Relaxed structures from a DFT study of these cases:
- a (001) superlattice of rutile TiO2 and SnO2; 7 and 1 cation planes in turn, stress-free
- rutile SnO2; stress-free

They can include metastable forms, forms that only their symmetry keeps from distorting, and reference structures, such as a clean host or a free molecule. Many lattices were held, and may come from another functional. Learned potentials proposed many of the starting structures, and made any amorphous part.

A crystal, started in the rutile structure (SnTi7O16), loosely relaxed in PBEsol with the lattice free:
{"group": "C2/m", "cell": {"a": 6.546, "b": 6.521, "c": 11.902, "beta": 90.02}, "sites": [["O", "4i", 0.1872, 0, 0.4999], ["O", "4i", 0.1933, 0, 0.2466], ["O", "4i", 0.1953, 0, 0.0004], ["O", "4i", 0.1956, 0, 0.7532], ["O", "8j", 0.0006, 0.2996, 0.6336], ["O", "8j", 0.0013, 0.3049, 0.8771], ["Sn", "2d", 0, 0.5, 0.5], ["Ti", "2b", 0, 0.5, 0], ["Ti", "4i", 0.0095, 0, 0.6284], ["Ti", "4i", 0.0132, 0, 0.8762], ["Ti", "4i", 0.018, 0.5, 0.7557]]}

A crystal, started in the rutile structure (SnTi7O16), relaxed in PBEsol with the lattice free:
{"group": "Pmna", "cell": {"a": 6.517, "b": 11.903, "c": 6.553}, "sites": [["O", "4h", 0, 0.0003, 0.3047], ["O", "4h", 0, 0.2466, 0.3065], ["O", "4h", 0, 0.2469, 0.695], ["O", "4h", 0, 0.5, 0.3128], ["O", "8i", 0.1951, 0.1229, 0.0001], ["O", "8i", 0.2004, 0.3664, 0], ["Sn", "2d", 0, 0.5, 0], ["Ti", "2a", 0, 0, 0], ["Ti", "4h", 0, 0.1237, 0.5144], ["Ti", "4h", 0, 0.2442, 0.0203], ["Ti", "4h", 0, 0.3717, 0.5113]]}

A crystal, started in the rutile structure (SnTi7O16), relaxed in r2SCAN+rVV10 with the lattice free:
{"group": "Pmna", "cell": {"a": 6.507, "b": 11.938, "c": 6.527}, "sites": [["O", "4h", 0, 0.0001, 0.3045], ["O", "4h", 0, 0.2469, 0.3057], ["O", "4h", 0, 0.247, 0.6956], ["O", "4h", 0, 0.5, 0.6879], ["O", "8i", 0.1953, 0.123, 0.0001], ["O", "8i", 0.2002, 0.3672, 0], ["Sn", "2d", 0, 0.5, 0], ["Ti", "2a", 0, 0, 0], ["Ti", "4h", 0, 0.1239, 0.5111], ["Ti", "4h", 0, 0.2447, 0.0147], ["Ti", "4h", 0, 0.3718, 0.5082]]}

A crystal, started in the rutile structure (SnTi7O16), relaxed in LDA with the lattice free:
{"group": "Pmna", "cell": {"a": 6.469, "b": 11.819, "c": 6.473}, "sites": [["O", "4h", 0, 0.0004, 0.3043], ["O", "4h", 0, 0.2466, 0.3052], ["O", "4h", 0, 0.2468, 0.6961], ["O", "4h", 0, 0.4998, 0.3126], ["O", "8i", 0.1957, 0.1229, 0.9998], ["O", "8i", 0.2008, 0.3664, 0.9999], ["Sn", "2d", 0, 0.5, 0], ["Ti", "2a", 0, 0, 0], ["Ti", "4h", 0, 0.1239, 0.5067], ["Ti", "4h", 0, 0.2443, 0.0086], ["Ti", "4h", 0, 0.3713, 0.5047]]}
